Relaxed point defects in MgGa2SiN4 (I-42m)

Each is one defect in a periodic cell, named by the atoms that it adds and removes. Nearby atoms may have rearranged, and its site needn't be the most stable one. Unless it was free, the lattice is the bulk crystal's, which may come from another functional.

One interstitial C atom (CGa20Mg10N40Si10, charge +2), loosely relaxed in r2SCAN:
81
Lattice="-4.538 0 8.5054 -9.076 4.538 0 -6.807 -6.807 -4.2527" pbc="T T T"
Mg -6.834 -6.796 -4.234
N -8.085 -5.536 -3.203
N -10.109 -3.544 -3.228
Ga -6.969 -4.233 -2.387
Ga -13.338 -2.422 -2.4
Ga -11.343 0.023 -2.151
Ga -11.342 -4.585 -2.126
Ga -9.139 -2.242 -2.137
N -14.421 -0.796 -1.422
N -12.316 1.318 -1.062
N -10.348 -5.811 -1
N -12.36 -3.285 -1.028
N -7.846 -3.262 -1.023
N -10.381 -1.253 -1.029
N -5.817 -1.281 -1.031
N -7.844 1.242 -1.028
C -15.075 -1.453 -0.691
Mg -9.098 -4.546 0.024
Si -11.356 -2.267 0
Si -6.821 -2.258 0.001
Mg -9.1 -0.007 0.002
Mg -4.567 -0.038 0.031
Si -6.845 2.218 0.002
Si -11.327 2.304 -0.005
Mg -13.414 0.216 0.181
Si -16.139 -2.517 0.308
N -10.364 -3.27 1.026
N -5.829 -3.274 1.026
N -12.367 -1.28 1.033
N -7.825 -1.261 1.014
N -3.274 -1.269 1.041
N -5.828 1.25 1.035
N -10.345 1.281 1.019
N -7.834 3.274 1.028
N -14.927 -3.365 1.143
N -16.981 -1.299 1.138
Ga -11.369 -4.537 2.127
Ga -13.617 -2.278 2.148
Ga -9.087 -2.253 2.109
Ga -15.893 0.013 2.149
Ga -11.328 0.017 2.131
Ga -6.834 -0.005 2.137
Ga -9.085 2.25 2.146
Ga -18.266 -2.304 2.219
Ga -4.561 -2.241 2.156
Ga -2.301 -0.002 2.156
N -12.633 -3.55 3.248
N -8.081 -3.511 3.199
N -14.612 -0.996 3.198
N -10.069 -0.972 3.2
N -5.562 -0.993 3.237
N -12.632 0.991 3.202
N -8.083 1.017 3.24
N -10.126 -5.526 3.263
N -17.189 -3.56 3.266
N -10.128 3.493 3.276
Si -9.079 -4.508 4.202
Mg -15.833 -2.288 4.151
Mg -11.365 -2.191 4.154
Si -13.631 0.002 4.24
Si -13.654 -4.554 4.251
Mg -6.824 -2.258 4.252
Si -9.083 0.008 4.255
Si -4.562 0 4.269
Mg -11.422 2.21 4.287
Mg -6.83 2.261 4.266
N -10.074 -3.437 5.178
N -17.083 -0.984 5.164
N -12.637 -1.015 5.263
N -8.072 -0.984 5.271
N -14.627 1.011 5.256
N -10.114 0.982 5.287
N -5.558 1.014 5.283
N -12.641 3.524 5.29
Ga -9.072 -2.233 6.362
Ga -11.379 -0.029 6.382
Ga -6.81 -0.003 6.379
Ga -13.644 2.258 6.384
Ga -9.132 2.154 6.474
N -5.791 -1.24 7.488
N -7.829 1.212 7.525

One interstitial C atom (CGa20Mg10N40Si10, charge +4), loosely relaxed in r2SCAN:
81
Lattice="-4.538 0 8.5054 -9.076 4.538 0 -6.807 -6.807 -4.2527" pbc="T T T"
Mg -6.803 -6.791 -4.242
N -10.082 -3.507 -3.262
N -8.081 -5.542 -3.228
Ga -11.33 -4.597 -2.196
Ga -13.611 -2.252 -2.174
Ga -6.81 -4.55 -2.147
Ga -9.045 -2.322 -2.132
Ga -11.414 0.016 -2.09
N -10.345 -5.804 -1.039
N -12.363 -3.285 -1.048
N -7.82 -3.296 -1.021
N -14.861 -1.279 -1.043
N -5.803 -1.265 -1.032
N -10.346 -1.245 -1.02
N -12.364 1.277 -1.006
N -7.795 1.294 -1.043
Si -11.137 -2.496 -0.231
Mg -9.028 0.029 -0.057
Mg -13.709 0.081 -0.104
Mg -9.06 -4.596 -0.014
Si -15.874 -2.277 -0.036
Si -6.836 -2.244 -0.035
Mg -4.527 0.004 -0.028
Si -11.352 2.292 -0.013
Si -6.792 2.281 -0.016
N -14.9 -3.347 0.961
N -10.365 -3.261 1.043
N -5.84 -3.248 1.003
N -16.858 -1.29 1.029
N -7.834 -1.255 0.995
N -3.274 -1.273 1.038
N -10.287 1.306 0.977
N -5.805 1.255 1
N -7.783 3.292 1.003
N -12.698 -0.923 1.478
Ga -4.647 -2.139 2.025
Ga -16.002 0.087 2.029
Ga -11.333 -4.602 2.128
Ga -13.637 -2.597 2.071
Ga -18.154 -2.296 2.111
Ga -9.042 -2.26 2.116
Ga -11.031 0.033 2.079
Ga -6.83 0.007 2.094
Ga -2.264 0.004 2.116
Ga -9.026 2.312 2.109
C -13.32 -0.302 2.479
N -14.421 -0.846 3.13
N -12.777 0.802 3.127
N -10.056 -5.553 3.211
N -12.572 -3.566 3.246
N -17.132 -3.539 3.197
N -8.067 -3.52 3.23
N -10.061 -1.045 3.242
N -5.569 -0.997 3.225
N -8.096 0.987 3.192
N -10.073 3.54 3.201
Si -9.075 -4.54 4.242
Mg -15.907 -2.297 4.219
Si -4.544 0.001 4.235
Mg -6.804 2.197 4.185
Mg -11.316 2.308 4.229
Si -13.619 -4.566 4.254
Mg -11.335 -2.279 4.275
Mg -6.822 -2.24 4.272
Si -9.058 -0.002 4.255
Si -13.656 0.047 4.556
N -17.104 -1 5.242
N -10.12 0.992 5.223
N -12.613 3.511 5.235
N -10.069 -3.547 5.279
N -12.606 -1.005 5.345
N -8.075 -0.989 5.286
N -5.54 1 5.264
N -14.669 1.064 5.387
Ga -9.081 -2.255 6.363
Ga -11.307 0.028 6.415
Ga -6.804 0.01 6.376
Ga -9.113 2.221 6.357
Ga -13.602 2.347 6.441
N -5.815 -1.23 7.5
N -7.816 1.277 7.461

One interstitial C atom (CGa20Mg10N40Si10), loosely relaxed in r2SCAN:
81
Lattice="-4.538 0 8.5054 -9.076 4.538 0 -6.807 -6.807 -4.2527" pbc="T T T"
Mg -15.892 -2.257 -4.193
N -8.142 -5.542 -3.273
N -10.098 -3.526 -3.28
Ga -13.289 -2.378 -2.301
Ga -11.277 -4.603 -2.155
Ga -6.919 -4.435 -2.227
Ga -9.123 -2.244 -2.168
Ga -11.345 0.004 -2.16
N -12.308 1.301 -1.059
N -10.315 -5.842 -1.02
N -12.2 -3.364 -1.042
N -7.885 -3.218 -1.04
N -5.818 -1.277 -1.039
C -15.281 -1.198 -0.971
N -10.351 -1.243 -1.04
N -7.828 1.246 -1.021
N -14.04 -1.518 -0.835
Mg -13.626 -4.454 -0.01
Mg -9.083 -4.544 0.006
Si -11.3 -2.279 0.001
Si -6.836 -2.263 -0.02
Mg -9.087 -0.003 0.005
Mg -4.553 -0.022 -0.021
Si -6.82 2.231 0.011
Si -11.323 2.291 -0.01
Mg -13.421 0.107 0.123
Si -16.118 -2.335 0.174
N -10.312 -3.278 1.042
N -5.826 -3.288 0.991
N -7.811 -1.253 1.028
N -3.29 -1.276 1.002
N -5.8 1.238 1.023
N -10.32 1.294 1.027
N -14.977 -3.281 1.084
N -12.24 -1.27 1.084
N -7.78 3.278 1.05
N -17.034 -1.277 1.179
Ga -11.353 -4.535 2.12
Ga -9.069 -2.254 2.13
Ga -4.558 -2.258 2.12
Ga -13.61 -2.249 2.063
Ga -15.912 0.011 2.136
Ga -6.812 0.006 2.142
Ga -2.287 -0.019 2.109
Ga -18.262 -2.292 2.228
Ga -11.288 0.023 2.157
Ga -9.066 2.286 2.162
N -12.636 -3.534 3.192
N -8.078 -3.506 3.226
N -14.593 -0.977 3.168
N -10.048 -0.987 3.243
N -5.548 -1.005 3.23
N -12.614 1.012 3.2
N -10.138 -5.526 3.283
N -17.188 -3.562 3.254
N -8.063 1.026 3.252
N -10.156 3.489 3.254
Mg -15.832 -2.278 4.112
Si -13.648 -4.537 4.202
Si -9.079 -4.522 4.234
Mg -11.353 -2.257 4.198
Si -13.616 0.009 4.22
Mg -6.813 -2.26 4.26
Si -9.063 0.012 4.27
Si -4.546 0.001 4.256
Mg -11.402 2.243 4.284
N -17.052 -0.993 5.135
N -12.62 -1.004 5.239
N -10.077 -3.507 5.251
N -8.063 -0.991 5.287
N -14.612 1.008 5.255
N -10.108 0.989 5.278
N -5.552 1.024 5.258
N -12.645 3.527 5.298
Ga -9.079 -2.263 6.367
Ga -11.37 -0.022 6.371
Ga -6.795 0.014 6.373
Ga -9.126 2.23 6.403
Ga -13.633 2.258 6.388
N -5.781 -1.239 7.492
N -7.843 1.248 7.463

One interstitial C atom (CGa20Mg10N40Si10, charge -2), loosely relaxed in r2SCAN:
81
Lattice="-4.538 0 8.5054 -9.076 4.538 0 -6.807 -6.807 -4.2527" pbc="T T T"
Mg -15.832 -2.272 -4.196
N -10.033 -3.588 -3.275
N -8.08 -5.583 -3.232
Ga -11.261 -4.713 -2.26
Ga -6.851 -4.525 -2.158
Ga -8.98 -2.305 -2.236
Ga -11.405 -0.027 -2.009
Ga -13.553 -2.194 -1.901
N -12.204 -3.503 -1.247
N -10.184 -1.331 -1.169
N -10.293 -5.853 -1.012
N -7.818 -3.278 -1.021
N -5.84 -1.272 -1.032
N -15.026 -1.232 -1.036
N -7.823 1.288 -1.009
N -12.377 1.355 -1.023
Si -11.225 -2.422 -0.291
Mg -13.762 0.127 -0.05
Mg -13.554 -4.458 -0.002
Mg -9.06 -4.548 0.014
Si -15.906 -2.25 0.04
Si -6.861 -2.235 0.012
N -12.493 -1.438 0.012
Mg -4.535 -0.062 -0.044
Mg -9.123 0.007 -0.018
Si -11.358 2.293 0.026
Si -6.807 2.268 0.035
N -10.35 -3.248 0.991
N -7.86 -1.217 1.021
N -5.801 1.17 0.953
N -10.325 1.311 1.04
N -14.889 -3.254 1.058
N -5.901 -3.196 1.077
N -16.901 -1.255 1.084
N -3.294 -1.267 1.059
N -7.762 3.287 1.089
C -12.71 -0.917 1.324
Ga -11.351 -4.507 2.117
Ga -9.109 -2.22 2.127
Ga -6.816 0.003 2.141
Ga -2.24 -0.047 2.147
Ga -9.05 2.286 2.149
Ga -4.554 -2.294 2.165
Ga -18.152 -2.245 2.188
Ga -15.881 0.01 2.192
Ga -11.418 0.109 2.204
Ga -13.729 -2.169 2.275
N -12.619 -3.573 3.231
N -8.115 -3.496 3.25
N -10.095 -5.511 3.251
N -17.145 -3.526 3.274
N -5.558 -0.99 3.261
N -10.038 -0.935 3.25
N -8.033 1.044 3.265
N -10.085 3.51 3.28
N -12.664 1.119 3.408
N -14.771 -0.963 3.461
Mg -11.368 -2.207 4.129
Si -13.591 -4.586 4.224
Si -9.102 -4.507 4.285
Mg -6.816 -2.274 4.291
Si -13.665 0.049 4.345
Si -9.049 0.039 4.274
Si -4.534 0.004 4.27
Mg -11.348 2.305 4.348
Mg -15.957 -2.282 4.425
N -12.568 -0.978 5.245
N -10.135 -3.483 5.261
N -17.219 -0.959 5.347
N -8.058 -0.977 5.294
N -10.063 1.023 5.314
N -5.532 1.028 5.275
N -12.62 3.574 5.34
N -14.661 1.037 5.392
Ga -9.102 -2.239 6.353
Ga -11.353 0.021 6.385
Ga -6.781 0.012 6.381
Ga -13.635 2.302 6.423
Ga -9.063 2.292 6.407
N -5.799 -1.22 7.532
N -7.816 1.236 7.477

One interstitial C atom (CGa20Mg10N40Si10, charge -1, atomic moments summing to 0.6 μB), loosely relaxed in r2SCAN:
81
Lattice="-4.538 0 8.5054 -9.076 4.538 0 -6.807 -6.807 -4.2527" pbc="T T T"
Mg -15.848 -2.268 -4.215
N -10.044 -3.574 -3.268
N -8.079 -5.566 -3.241
Ga -11.278 -4.685 -2.241
Ga -6.843 -4.533 -2.153
Ga -8.979 -2.297 -2.237
Ga -11.376 0.005 -2.075
Ga -13.591 -2.24 -1.989
N -12.231 -3.454 -1.215
N -10.2 -1.304 -1.186
N -10.302 -5.839 -1.016
N -7.812 -3.277 -1.023
N -14.995 -1.259 -1.041
N -5.828 -1.273 -1.025
N -12.371 1.311 -1.01
N -7.823 1.28 -1.015
Si -11.196 -2.4 -0.294
Mg -13.769 0.087 -0.063
Mg -13.568 -4.471 0.005
Mg -9.059 -4.548 0.009
Si -15.916 -2.257 0.029
Si -6.842 -2.246 0.012
Mg -9.109 0.002 -0.018
Mg -4.532 -0.045 -0.039
Si -11.356 2.277 0.028
Si -6.811 2.263 0.022
N -12.463 -1.433 0.136
N -10.341 -3.237 0.983
N -3.291 -1.267 1.047
N -7.843 -1.231 1.022
N -5.801 1.19 0.962
N -10.337 1.281 1.05
N -14.907 -3.262 1.051
N -5.868 -3.221 1.075
N -16.898 -1.252 1.075
N -7.785 3.276 1.066
C -12.659 -0.989 1.394
Ga -11.359 -4.491 2.11
Ga -9.094 -2.226 2.126
Ga -6.817 0.011 2.137
Ga -2.249 -0.033 2.135
Ga -9.063 2.279 2.149
Ga -4.553 -2.262 2.164
Ga -18.158 -2.239 2.179
Ga -15.9 0.019 2.192
Ga -13.82 -2.196 2.296
Ga -11.353 0.093 2.269
N -10.102 -5.5 3.243
N -12.634 -3.529 3.221
N -17.153 -3.521 3.268
N -8.113 -3.494 3.255
N -10.023 -0.961 3.272
N -5.559 -0.977 3.256
N -8.041 1.04 3.264
N -10.094 3.515 3.265
N -12.66 1.112 3.369
N -14.78 -0.955 3.459
Si -13.598 -4.566 4.225
Mg -11.352 -2.222 4.171
Si -9.107 -4.505 4.282
Mg -6.817 -2.254 4.28
Si -9.041 0.034 4.287
Si -4.536 0.014 4.27
Si -13.658 0.055 4.331
Mg -11.354 2.309 4.339
Mg -15.965 -2.281 4.417
N -12.569 -0.972 5.238
N -10.126 -3.491 5.275
N -17.219 -0.962 5.346
N -8.054 -0.979 5.31
N -10.07 1.019 5.308
N -5.536 1.032 5.281
N -12.622 3.577 5.333
N -14.649 1.056 5.361
Ga -9.091 -2.247 6.369
Ga -11.347 0.014 6.387
Ga -6.781 0.011 6.393
Ga -13.628 2.305 6.42
Ga -9.08 2.283 6.408
N -5.803 -1.238 7.532
N -7.813 1.251 7.476

One interstitial C atom (CGa20Mg10N40Si10, charge +1, atomic moments summing to 0.7 μB), loosely relaxed in r2SCAN:
81
Lattice="-4.538 0 8.5054 -9.076 4.538 0 -6.807 -6.807 -4.2527" pbc="T T T"
Mg -15.888 -2.262 -4.216
N -8.121 -5.548 -3.251
N -10.1 -3.537 -3.256
Ga -13.29 -2.443 -2.349
Ga -6.983 -4.364 -2.244
Ga -9.138 -2.232 -2.156
Ga -11.353 0.009 -2.157
Ga -11.296 -4.604 -2.139
N -14.04 -1.16 -1.119
N -12.301 1.311 -1.055
N -10.321 -5.834 -1.009
N -12.269 -3.348 -1.021
N -7.897 -3.209 -1.02
N -5.819 -1.281 -1.036
C -15.268 -1.16 -0.96
N -10.375 -1.248 -1.034
N -7.828 1.239 -1.027
Mg -13.614 -4.531 0.007
Mg -9.092 -4.542 0.021
Si -11.322 -2.279 0.007
Si -6.837 -2.252 -0.006
Mg -9.092 -0.009 -0.001
Mg -4.552 -0.026 -0.016
Si -6.817 2.218 -0.006
Si -11.315 2.295 -0.007
Si -16.086 -2.382 0.178
Mg -13.385 0.197 0.209
N -10.334 -3.278 1.043
N -5.836 -3.275 1.014
N -7.821 -1.253 1.032
N -3.281 -1.273 1.013
N -5.802 1.24 1.026
N -10.328 1.281 1.029
N -7.793 3.263 1.033
N -14.913 -3.288 1.057
N -16.987 -1.286 1.136
N -12.296 -1.283 1.066
Ga -11.355 -4.542 2.128
Ga -13.6 -2.261 2.114
Ga -9.074 -2.262 2.13
Ga -4.56 -2.24 2.139
Ga -15.906 0.01 2.147
Ga -6.816 -0.003 2.138
Ga -2.29 -0.016 2.122
Ga -18.24 -2.301 2.205
Ga -11.296 0.007 2.157
Ga -9.063 2.259 2.151
N -17.171 -3.566 3.243
N -12.628 -3.542 3.22
N -8.085 -3.519 3.231
N -14.597 -0.986 3.181
N -10.06 -0.998 3.24
N -5.552 -1 3.239
N -12.619 1.005 3.195
N -8.067 1.01 3.248
N -10.122 3.499 3.245
N -10.121 -5.539 3.263
Mg -15.824 -2.288 4.124
Si -13.648 -4.545 4.22
Si -9.081 -4.539 4.236
Mg -11.347 -2.254 4.209
Si -13.617 0.006 4.229
Mg -6.817 -2.265 4.26
Si -9.068 0 4.267
Si -4.544 -0.007 4.265
Mg -11.392 2.234 4.271
N -17.055 -1.015 5.144
N -12.623 -1.009 5.247
N -10.088 -3.531 5.265
N -8.07 -1.001 5.288
N -14.615 1.005 5.258
N -10.101 0.989 5.274
N -5.543 1.006 5.277
N -12.628 3.518 5.289
Ga -9.081 -2.271 6.374
Ga -11.366 -0.023 6.37
Ga -6.798 -0.004 6.378
Ga -9.106 2.217 6.398
Ga -13.628 2.255 6.383
N -5.774 -1.242 7.493
N -7.831 1.243 7.471

One interstitial C atom (CGa20Mg10N40Si10, charge +3, atomic moments summing to 0.6 μB), loosely relaxed in r2SCAN:
81
Lattice="-4.538 0 8.5054 -9.076 4.538 0 -6.807 -6.807 -4.2527" pbc="T T T"
Mg -6.807 -6.794 -4.238
N -8.086 -5.548 -3.205
N -10.1 -3.502 -3.246
Ga -11.358 -4.53 -2.13
Ga -6.822 -4.535 -2.126
Ga -9.11 -2.288 -2.097
Ga -13.607 -2.241 -2.148
Ga -11.381 0.017 -2.109
N -10.358 -5.789 -1.028
N -7.843 -3.268 -1.026
N -12.377 -3.233 -0.985
N -14.87 -1.262 -1.024
N -5.811 -1.251 -1.036
N -10.38 -1.225 -0.978
N -12.35 1.274 -1.009
N -7.797 1.292 -1.044
Mg -13.689 0.076 -0.061
Mg -9.104 -4.54 -0.003
Si -15.883 -2.268 -0.023
Si -11.317 -2.299 -0.023
Si -6.855 -2.224 -0.039
Mg -9.042 0.04 -0.05
Mg -4.542 0.014 -0.003
Si -11.343 2.287 -0.005
Si -6.798 2.286 -0.007
N -14.908 -3.339 0.982
N -5.867 -3.217 0.987
N -16.887 -1.276 1.011
N -3.271 -1.264 1.031
N -7.847 -1.235 1.002
N -10.284 1.306 1.001
N -5.807 1.282 1.028
N -7.786 3.301 1.016
N -10.384 -3.234 1.064
N -12.47 -1.145 1.325
Ga -4.627 -2.172 2.03
Ga -15.977 0.069 2.026
Ga -11.325 -4.589 2.135
Ga -13.625 -2.617 2.112
Ga -18.161 -2.293 2.101
Ga -9.044 -2.271 2.122
Ga -11.004 0.013 2.121
Ga -6.827 0.013 2.103
Ga -2.278 0.01 2.136
Ga -9.024 2.315 2.124
C -13.319 -0.3 2.194
N -14.384 -0.895 2.995
N -12.729 0.763 3.001
N -10.058 -5.56 3.217
N -17.143 -3.537 3.197
N -8.061 -3.534 3.226
N -5.563 -0.999 3.217
N -8.087 0.992 3.213
N -10.075 3.54 3.21
N -12.572 -3.599 3.281
N -10.028 -1.057 3.282
Si -9.07 -4.544 4.244
Mg -15.905 -2.294 4.205
Si -4.55 0.003 4.235
Mg -6.805 2.215 4.206
Mg -11.321 2.289 4.21
Si -13.631 -4.571 4.285
Mg -11.333 -2.296 4.282
Mg -6.814 -2.252 4.258
Si -9.041 -0.005 4.275
Si -13.613 -0.009 4.406
N -17.099 -1.002 5.242
N -10.118 0.99 5.228
N -12.614 3.503 5.222
N -10.063 -3.555 5.29
N -12.614 -1.024 5.316
N -8.057 -0.995 5.303
N -14.624 1.012 5.291
N -5.539 0.999 5.277
Ga -9.079 -2.258 6.376
Ga -11.328 0.02 6.396
Ga -6.798 0.008 6.394
Ga -9.118 2.222 6.365
Ga -13.603 2.31 6.4
N -5.798 -1.255 7.489
N -7.823 1.273 7.477

One interstitial C atom (CGa20Mg10N40Si10, charge +4), loosely relaxed in HSE06:
81
Lattice="-4.538 0 8.5054 -9.076 4.538 0 -6.807 -6.807 -4.2527" pbc="T T T"
Mg -6.805 -6.791 -4.244
N -10.081 -3.509 -3.258
N -8.081 -5.539 -3.224
Ga -11.334 -4.599 -2.2
Ga -13.612 -2.252 -2.181
Ga -6.809 -4.549 -2.147
Ga -9.04 -2.323 -2.137
Ga -11.415 0.015 -2.091
N -12.364 -3.282 -1.052
N -10.351 -5.806 -1.046
N -7.82 -3.294 -1.023
N -14.858 -1.281 -1.048
N -10.352 -1.253 -1.024
N -5.805 -1.271 -1.033
N -12.361 1.277 -1.007
N -7.788 1.297 -1.047
Si -11.135 -2.503 -0.235
Mg -9.026 0.028 -0.065
Mg -13.71 0.082 -0.104
Mg -9.062 -4.6 -0.018
Si -15.873 -2.272 -0.037
Si -6.835 -2.247 -0.033
Mg -4.525 0.003 -0.034
Si -11.353 2.294 -0.012
Si -6.789 2.282 -0.015
N -14.9 -3.339 0.965
N -10.367 -3.258 1.046
N -5.838 -3.247 1.008
N -16.857 -1.289 1.032
N -7.833 -1.257 0.995
N -3.274 -1.273 1.043
N -10.291 1.305 0.979
N -5.807 1.252 1.001
N -7.784 3.288 1.005
N -12.698 -0.92 1.491
Ga -4.648 -2.135 2.023
Ga -16.003 0.089 2.026
Ga -11.334 -4.605 2.128
Ga -13.632 -2.595 2.068
Ga -18.155 -2.291 2.112
Ga -9.039 -2.261 2.116
Ga -11.034 0.034 2.077
Ga -6.83 0.004 2.094
Ga -2.263 0.005 2.116
Ga -9.028 2.311 2.108
C -13.322 -0.301 2.489
N -14.42 -0.843 3.138
N -12.781 0.8 3.134
N -10.055 -5.549 3.209
N -12.574 -3.567 3.241
N -17.135 -3.544 3.188
N -8.069 -3.526 3.226
N -10.056 -1.038 3.236
N -5.562 -0.993 3.222
N -8.099 0.984 3.187
N -10.069 3.543 3.198
Si -9.077 -4.538 4.244
Mg -15.915 -2.304 4.224
Si -4.542 0.003 4.239
Mg -6.806 2.194 4.185
Mg -11.31 2.313 4.236
Si -13.617 -4.563 4.257
Mg -11.333 -2.276 4.274
Mg -6.821 -2.24 4.268
Si -9.055 -0.001 4.257
Si -13.66 0.05 4.558
N -17.106 -0.997 5.242
N -10.118 0.989 5.227
N -12.615 3.512 5.24
N -10.07 -3.546 5.283
N -12.609 -1 5.346
N -8.076 -0.992 5.288
N -5.54 0.998 5.268
N -14.67 1.063 5.393
Ga -9.08 -2.256 6.363
Ga -11.305 0.024 6.416
Ga -6.809 0.011 6.376
Ga -9.107 2.22 6.355
Ga -13.602 2.345 6.441
N -5.817 -1.234 7.495
N -7.811 1.283 7.461

One interstitial C atom (CGa20Mg10N40Si10, charge +3, atomic moments summing to 0.6 μB), loosely relaxed in HSE06:
81
Lattice="-4.538 0 8.5054 -9.076 4.538 0 -6.807 -6.807 -4.2527" pbc="T T T"
Mg -6.808 -6.794 -4.238
N -8.087 -5.545 -3.202
N -10.1 -3.503 -3.243
Ga -11.36 -4.532 -2.134
Ga -6.821 -4.536 -2.125
Ga -9.107 -2.289 -2.1
Ga -13.611 -2.242 -2.147
Ga -11.381 0.016 -2.108
N -10.363 -5.792 -1.035
N -7.842 -3.265 -1.029
N -12.378 -3.233 -0.988
N -14.869 -1.263 -1.026
N -5.814 -1.255 -1.039
N -10.383 -1.23 -0.98
N -12.347 1.275 -1.011
N -7.789 1.294 -1.048
Mg -9.04 0.04 -0.055
Mg -13.689 0.078 -0.059
Mg -9.106 -4.542 -0.007
Si -15.883 -2.263 -0.021
Si -11.312 -2.308 -0.029
Si -6.856 -2.224 -0.038
Mg -4.541 0.014 -0.009
Si -11.344 2.289 -0.004
Si -6.797 2.287 -0.007
N -14.908 -3.332 0.985
N -5.869 -3.213 0.992
N -16.887 -1.274 1.017
N -3.271 -1.265 1.036
N -7.846 -1.236 1.004
N -10.288 1.305 1.003
N -5.809 1.281 1.028
N -7.785 3.298 1.019
N -10.386 -3.233 1.069
N -12.467 -1.147 1.335
Ga -4.628 -2.17 2.03
Ga -15.976 0.072 2.025
Ga -11.327 -4.592 2.135
Ga -13.625 -2.611 2.114
Ga -18.162 -2.289 2.102
Ga -9.042 -2.272 2.123
Ga -11.008 0.015 2.122
Ga -6.826 0.01 2.103
Ga -2.277 0.011 2.135
Ga -9.026 2.315 2.122
C -13.321 -0.298 2.195
N -14.383 -0.893 2.997
N -12.73 0.761 3.002
N -10.056 -5.555 3.217
N -17.146 -3.542 3.188
N -8.065 -3.54 3.224
N -5.556 -0.995 3.216
N -8.089 0.991 3.206
N -10.071 3.545 3.209
N -12.576 -3.601 3.276
N -10.022 -1.05 3.276
Si -9.072 -4.544 4.249
Mg -15.915 -2.301 4.212
Si -4.547 0.004 4.239
Mg -6.807 2.212 4.207
Mg -11.314 2.297 4.217
Si -13.63 -4.569 4.287
Mg -11.333 -2.292 4.278
Mg -6.812 -2.254 4.255
Si -9.037 -0.004 4.277
Si -13.615 -0.007 4.404
N -17.101 -1.002 5.247
N -10.115 0.988 5.231
N -12.615 3.502 5.228
N -10.066 -3.554 5.293
N -12.617 -1.021 5.315
N -8.058 -0.998 5.303
N -14.624 1.009 5.294
N -5.539 0.995 5.28
Ga -9.078 -2.258 6.376
Ga -11.327 0.016 6.393
Ga -6.801 0.007 6.393
Ga -9.112 2.22 6.363
Ga -13.603 2.305 6.4
N -5.799 -1.258 7.485
N -7.818 1.277 7.476

One interstitial C atom (CGa20Mg10N40Si10, charge +2), loosely relaxed in HSE06:
81
Lattice="-4.538 0 8.5054 -9.076 4.538 0 -6.807 -6.807 -4.2527" pbc="T T T"
N -8.088 -5.533 -3.202
N -10.11 -3.543 -3.228
Ga -6.979 -4.226 -2.394
Ga -13.331 -2.431 -2.409
Ga -11.342 0.021 -2.154
Ga -11.341 -4.583 -2.125
Ga -9.14 -2.241 -2.139
N -14.424 -0.798 -1.419
N -12.311 1.322 -1.067
N -10.352 -5.814 -1.006
N -12.359 -3.281 -1.031
N -7.846 -3.259 -1.027
N -10.384 -1.257 -1.033
N -5.819 -1.287 -1.031
N -7.838 1.244 -1.028
C -15.074 -1.452 -0.691
Mg -9.101 -4.546 0.022
Si -11.356 -2.266 0.002
Si -6.823 -2.259 0.003
Mg -9.101 -0.008 0
Mg -4.567 -0.04 0.029
Mg -0.03 0.009 0.018
Si -6.843 2.22 0.004
Si -11.327 2.307 -0.004
Mg -13.407 0.224 0.183
Si -16.144 -2.52 0.314
N -10.365 -3.267 1.029
N -5.829 -3.273 1.028
N -12.367 -1.278 1.035
N -7.824 -1.262 1.018
N -3.273 -1.269 1.045
N -5.829 1.25 1.04
N -10.346 1.283 1.021
N -7.835 3.269 1.034
N -14.93 -3.361 1.145
N -16.98 -1.3 1.139
Ga -11.37 -4.534 2.126
Ga -13.617 -2.275 2.149
Ga -9.085 -2.254 2.109
Ga -15.895 0.015 2.149
Ga -11.324 0.017 2.132
Ga -6.832 -0.008 2.139
Ga -9.089 2.248 2.15
Ga -18.265 -2.303 2.219
Ga -4.561 -2.24 2.158
Ga -2.301 -0.001 2.155
N -12.636 -3.548 3.245
N -8.085 -3.517 3.198
N -14.609 -0.989 3.194
N -10.063 -0.969 3.198
N -5.554 -0.988 3.237
N -12.634 0.988 3.198
N -8.084 1.013 3.235
N -10.128 -5.526 3.257
N -17.189 -3.567 3.26
N -10.126 3.499 3.275
Mg -15.833 -2.286 4.144
Si -9.083 -4.512 4.203
Mg -6.823 -2.257 4.247
Mg -11.361 -2.189 4.152
Si -13.629 0.003 4.242
Si -13.655 -4.55 4.251
Si -9.082 0.011 4.259
Si -4.559 0.003 4.275
Mg -11.421 2.208 4.285
Mg -6.83 2.259 4.268
N -10.077 -3.443 5.182
N -17.087 -0.986 5.167
N -12.637 -1.014 5.266
N -8.073 -0.985 5.273
N -14.626 1.01 5.259
N -10.115 0.979 5.294
N -5.557 1.013 5.289
N -12.641 3.523 5.295
Ga -9.074 -2.233 6.36
Ga -11.378 -0.032 6.385
Ga -6.813 -0.002 6.379
Ga -13.642 2.256 6.385
Ga -9.127 2.151 6.471
N -5.794 -1.243 7.482
N -7.826 1.214 7.525
